Relaxed surfaces of PbHfIn5ScB8O24 (R3)

Miller indices refer to the conventional cell with roughly a = 4.9 Å, c = 63.6 Å. A slab's termination, or an adsorbate's site, needn't be the most stable one. Unless it was free, the lattice is the bulk crystal's, which may come from another functional.

A (1 0 -1 16) slab (32 B, 4 Hf, 20 In, 96 O, 4 Pb and 4 Sc atoms), relaxed in r2SCAN with the first 71 atoms held:
160
Lattice="4.8697 0 0 0 31.0153 0 0 0 26.0486" pbc="T T F"
O 1.756 16.592 10.803
O 3.113 20.398 10.877
O 1.77 24.197 10.948
O 3.264 28.073 11.12
B 2.435 2.293 11.273
O 3.786 2.427 11.399
Hf 0 4.092 11.42
O 1.053 6.026 11.37
B 2.435 6.057 11.392
In 0 7.965 11.424
B 2.435 9.854 11.477
O 3.814 9.856 11.486
In 0 11.775 11.495
O 1.056 13.665 11.564
B 2.435 13.66 11.551
In 0 15.582 11.569
B 2.435 17.467 11.625
O 3.813 17.471 11.638
In 0 19.388 11.643
O 1.056 21.278 11.713
B 2.435 21.273 11.699
In 0 23.196 11.715
B 2.435 25.069 11.785
O 3.814 25.093 11.8
Sc 0 26.966 11.828
O 1.076 28.739 11.752
Pb 0 30.852 11.819
B 2.435 28.844 11.892
O 1.6 3.076 12.015
O 3.093 6.935 12.233
O 1.738 10.713 12.3
O 3.135 14.517 12.373
O 1.735 18.324 12.447
O 3.136 22.13 12.521
O 1.721 25.929 12.593
O 2.965 29.78 12.741
O 4.353 4.437 13.308
O 0.723 8.258 13.489
O 4.188 12.039 13.559
O 0.679 15.844 13.633
O 4.191 19.65 13.707
O 0.678 23.456 13.781
O 4.204 27.255 13.852
O 0.829 0.116 14.024
B 0 5.351 14.177
O 1.351 5.485 14.303
Hf 2.435 7.151 14.324
B 0 9.115 14.296
O 3.488 9.084 14.274
In 2.435 11.024 14.328
B 0 12.912 14.381
O 1.379 12.915 14.39
In 2.435 14.833 14.398
B 0 16.719 14.454
O 3.491 16.723 14.468
In 2.435 18.64 14.473
B 0 20.525 14.528
O 1.378 20.53 14.542
In 2.435 22.446 14.547
B 0 24.332 14.603
O 3.491 24.337 14.617
In 2.435 26.255 14.619
O 3.51 0.782 14.656
Pb 2.435 2.895 14.722
B 0 28.127 14.689
O 1.379 28.152 14.703
Sc 2.435 30.025 14.732
B 0 0.887 14.795
O 4.035 6.134 14.918
O 0.658 9.993 15.137
O 4.173 13.772 15.204
O 0.999 2.613 7.605
O 4.072 6.014 7.733
O 0.776 9.741 7.826
O 4.118 13.502 7.907
O 0.752 17.293 7.964
O 1.385 30.621 8.037
O 4.142 21.08 8.052
O 0.885 24.909 8.237
O 3.592 3.152 8.319
B 0.046 30.256 8.255
O 4.064 0.347 8.423
Hf 2.351 1.24 8.432
B 0.106 3.248 8.378
O 4.549 28.996 8.383
B 4.803 6.846 8.485
O 1.338 6.855 8.453
O 3.532 10.626 8.544
In 2.476 4.975 8.566
B 0.066 10.608 8.57
O 1.346 14.418 8.616
B 4.812 14.392 8.645
In 2.394 8.76 8.655
In 2.478 12.568 8.735
B 0.067 18.19 8.711
O 3.533 18.217 8.678
In 2.405 16.387 8.791
O 1.357 22.007 8.778
B 4.826 21.962 8.828
O 3.544 25.604 8.774
Pb 2.542 27.825 8.796
In 2.474 20.195 8.867
Sc 2.386 23.958 8.998
B 0.048 25.684 8.981
O 0.655 4.101 9.379
O 4.168 7.752 9.372
O 0.718 11.51 9.442
O 4.15 15.289 9.508
O 0.73 19.074 9.579
O 4.161 22.826 9.698
O 0.526 26.544 9.938
O 1.931 1.393 10.371
O 3.171 5.207 10.622
O 1.746 8.971 10.695
O 3.114 12.76 10.773
O 0.71 17.576 15.25
O 4.16 21.386 15.322
O 0.708 25.197 15.398
O 4.148 29.015 15.455
O 0.517 1.855 15.623
O 2.048 7.701 16.205
O 3.122 11.327 16.353
O 1.765 15.027 16.52
O 3.113 18.84 16.583
O 1.744 22.649 16.662
O 3.129 26.472 16.745
O 1.723 30.228 16.78
O 3.162 3.113 17.054
Hf 0.074 10.367 17.054
B 2.437 8.592 17.166
In 4.803 14.173 17.181
In 0.053 17.934 17.245
O 1.112 12.213 17.322
B 2.517 12.236 17.257
In 4.815 21.702 17.318
O 3.763 8.832 17.415
B 2.346 15.999 17.379
O 3.747 16.016 17.437
B 2.512 19.793 17.446
In 0.043 25.469 17.39
O 1.11 19.798 17.496
B 2.356 23.59 17.524
In 4.806 29.236 17.458
Sc 4.866 1.951 17.563
Pb 4.846 5.918 17.649
O 3.759 23.586 17.572
B 2.495 27.392 17.604
B 2.328 0.13 17.658
O 3.728 0.161 17.706
O 0.964 3.834 17.692
B 2.351 4.038 17.676
O 1.091 27.375 17.651
O 1.513 9.337 17.851
O 3.302 12.992 18.035
O 1.58 16.821 18.104
O 2.827 5.209 18.179
O 3.263 20.628 18.178
O 1.621 24.443 18.256
O 3.208 28.269 18.339
O 1.549 0.983 18.353

A (0001) slab (16 B, 2 Hf, 10 In, 48 O, 2 Pb and 2 Sc atoms), relaxed in r2SCAN with the first 50 atoms held:
80
Lattice="4.8697 0 0 0 8.4345 0 0 0 36.3554" pbc="T T F"
B 0 0 12.092
O 3.488 0.038 12.087
O 0.723 1.178 12.087
O 3.093 3.002 12.087
B 2.435 4.217 12.092
O 1.053 4.255 12.087
O 3.158 5.395 12.087
O 0.658 7.219 12.087
In 0 2.812 13.383
In 2.435 7.029 13.383
O 1.738 0.216 14.64
B 2.435 1.406 14.645
O 3.814 1.397 14.64
O 1.753 2.604 14.64
O 4.173 4.433 14.64
B 0 5.623 14.645
O 1.379 5.615 14.64
O 4.188 6.822 14.64
In 0 0 15.955
In 2.435 4.217 15.955
O 0.7 1.624 17.206
B 0 2.812 17.213
O 3.491 2.799 17.206
O 0.679 4.011 17.206
O 3.135 5.841 17.206
O 1.056 7.017 17.206
B 2.435 7.029 17.213
O 3.114 8.229 17.206
In 2.435 1.406 18.522
In 0 5.623 18.522
B 0 0 19.78
O 4.191 1.2 19.773
O 1.735 3.03 19.773
B 2.435 4.217 19.78
O 3.813 4.205 19.773
O 1.756 5.417 19.773
O 4.17 7.247 19.773
O 1.378 8.422 19.773
In 0 2.812 21.089
In 2.435 7.029 21.089
O 3.136 0.219 22.34
O 1.056 1.392 22.34
B 2.435 1.406 22.347
O 3.113 2.606 22.34
O 0.701 4.436 22.34
B 0 5.623 22.347
O 3.491 5.61 22.34
O 0.678 6.824 22.34
In 0 0 23.659
In 2.435 4.217 23.659
Pb 4.638 8.423 7.975
O 4.054 1.643 9.497
O 1.34 2.594 9.596
B 0.001 2.784 9.573
O 3.792 6.906 9.552
B 2.403 7.025 9.619
O 4.304 4.001 9.694
O 1.609 5.941 9.654
O 1.865 8.285 9.665
Hf 4.866 5.57 10.742
Hf 2.418 1.448 10.762
O 4.153 1.634 24.888
B 0.007 2.815 24.877
O 1.389 2.762 24.881
O 4.223 4.022 24.863
O 1.704 5.855 24.856
B 2.428 7.022 24.868
O 3.804 6.995 24.851
O 1.778 8.244 24.864
Sc 2.438 1.349 26.174
Sc 4.858 5.687 26.202
O 0.532 7.272 27.31
B 4.856 0.057 27.42
B 2.452 4.213 27.384
O 1.076 4.31 27.37
O 3.275 5.26 27.354
O 3.517 0.235 27.465
O 0.79 1.195 27.459
O 2.995 2.928 27.484
Pb 0.002 2.879 28.708

A (0001) slab (32 B, 4 Hf, 20 In, 96 O, 4 Pb and 4 Sc atoms), relaxed in r2SCAN with the first 100 atoms held:
160
Lattice="9.7393 0 0 -4.8697 8.4345 0 0 0 36.3554" pbc="T T F"
B 0 0 12.092
O 3.488 0.038 12.087
B 4.87 0 12.092
O 8.358 0.038 12.087
O 0.723 1.178 12.087
O 5.593 1.178 12.087
O 3.093 3.002 12.087
O 7.963 3.002 12.087
B -2.435 4.217 12.092
B 2.435 4.217 12.092
O 1.053 4.255 12.087
O 5.923 4.255 12.087
O -1.711 5.395 12.087
O 3.158 5.395 12.087
O 0.658 7.219 12.087
O 5.528 7.219 12.087
In 0 2.812 13.383
In 4.87 2.812 13.383
In -2.435 7.029 13.383
In 2.435 7.029 13.383
O 1.738 0.216 14.64
O 6.608 0.216 14.64
B 2.435 1.406 14.645
O 3.814 1.397 14.64
B 7.305 1.406 14.645
O 8.684 1.397 14.64
O 1.753 2.604 14.64
O 6.622 2.604 14.64
O -0.697 4.433 14.64
O 4.173 4.433 14.64
B 0 5.623 14.645
O 1.379 5.615 14.64
B 4.87 5.623 14.645
O 6.249 5.615 14.64
O -0.682 6.822 14.64
O 4.188 6.822 14.64
In 0 0 15.955
In 4.87 0 15.955
In -2.435 4.217 15.955
In 2.435 4.217 15.955
O 0.7 1.624 17.206
O 5.569 1.624 17.206
O -1.379 2.799 17.206
B 0 2.812 17.213
O 3.491 2.799 17.206
B 4.87 2.812 17.213
O 0.679 4.011 17.206
O 5.548 4.011 17.206
O -1.735 5.841 17.206
O 3.135 5.841 17.206
O -3.813 7.017 17.206
B -2.435 7.029 17.213
O 1.056 7.017 17.206
B 2.435 7.029 17.213
O -1.756 8.229 17.206
O 3.114 8.229 17.206
In 2.435 1.406 18.522
In 7.305 1.406 18.522
In 0 5.623 18.522
In 4.87 5.623 18.522
B 0 0 19.78
B 4.87 0 19.78
O -0.678 1.2 19.773
O 4.191 1.2 19.773
O 1.735 3.03 19.773
O 6.604 3.03 19.773
B -2.435 4.217 19.78
O -1.056 4.205 19.773
B 2.435 4.217 19.78
O 3.813 4.205 19.773
O -3.113 5.417 19.773
O 1.756 5.417 19.773
O -0.7 7.247 19.773
O 4.17 7.247 19.773
O -3.491 8.422 19.773
O 1.378 8.422 19.773
In 0 2.812 21.089
In 4.87 2.812 21.089
In -2.435 7.029 21.089
In 2.435 7.029 21.089
O 3.136 0.219 22.34
O 8.005 0.219 22.34
O 1.056 1.392 22.34
B 2.435 1.406 22.347
O 5.926 1.392 22.34
B 7.305 1.406 22.347
O 3.113 2.606 22.34
O 7.982 2.606 22.34
O 0.701 4.436 22.34
O 5.571 4.436 22.34
O -1.379 5.61 22.34
B 0 5.623 22.347
O 3.491 5.61 22.34
B 4.87 5.623 22.347
O 0.678 6.824 22.34
O 5.547 6.824 22.34
In 0 0 23.659
In 4.87 0 23.659
In -2.435 4.217 23.659
In 2.435 4.217 23.659
Pb 0 0 8.216
O -0.79 1.655 9.535
O 3.831 6.923 9.536
O -3.041 8.291 9.535
O 4.086 1.697 9.614
O 1.362 2.579 9.572
O 6.227 2.69 9.614
B 0.028 2.8 9.589
B 4.87 2.811 9.561
O 4.296 4.048 9.614
O -3.317 5.966 9.572
B -2.459 7.01 9.588
B 2.431 7.059 9.589
O 1.955 8.324 9.572
O -0.541 4.008 9.685
O 1.669 5.962 9.685
O -1.128 6.899 9.685
Hf 2.505 1.438 10.696
Hf 7.241 1.45 10.696
Hf 4.863 5.546 10.696
Hf 0 5.623 10.674
O -0.71 1.624 24.937
O 4.166 1.639 24.926
B 0.017 2.808 24.916
O 1.39 2.775 24.937
B 4.864 2.828 24.917
O 6.253 2.79 24.937
O -0.664 4.007 24.926
O 4.206 4.034 24.937
O -3.14 5.846 24.907
O 1.708 5.843 24.937
B -2.435 7.029 24.905
O -1.058 7.01 24.907
B 2.423 7.016 24.917
O 3.802 7.006 24.926
O -3.107 8.231 24.907
O 1.762 8.237 24.937
Sc 7.305 1.406 26.127
Sc 2.457 1.318 26.183
Sc -0.088 5.648 26.183
Sc 4.935 5.686 26.183
B 4.87 0.015 27.441
O 3.555 0.206 27.41
O 0.759 1.148 27.435
B -2.422 4.21 27.441
B 2.435 4.217 27.425
O 5.931 4.301 27.435
O -1.599 5.253 27.41
O 0.615 7.203 27.434
O 5.348 7.193 27.41
B 4.857 8.427 27.441
O 8.343 0.198 27.535
O 5.739 1.111 27.535
O 7.832 2.91 27.534
O 2.999 2.968 27.471
O 1.07 4.353 27.471
O 3.234 5.331 27.471
Pb -0.017 2.81 28.695
Pb 4.879 2.798 28.695
Pb 2.441 7.044 28.695
